Relaxed structures from a DFT study of Pd2Al (Pnma)

They can include metastable forms and reference structures, such as a clean host or a free molecule. Learned potentials proposed many of the starting structures, and made any amorphous part.

A crystal (Pd2Al), relaxed in rev-vdW-DF2:
{"group": "Pnma", "cell": {"a": 5.45, "b": 4.082, "c": 7.82}, "sites": [["Al", "4c", 0.1973, 0.25, 0.6052], ["Pd", "4c", 0.0411, 0.25, 0.2889], ["Pd", "4c", 0.1654, 0.25, 0.9332]]}
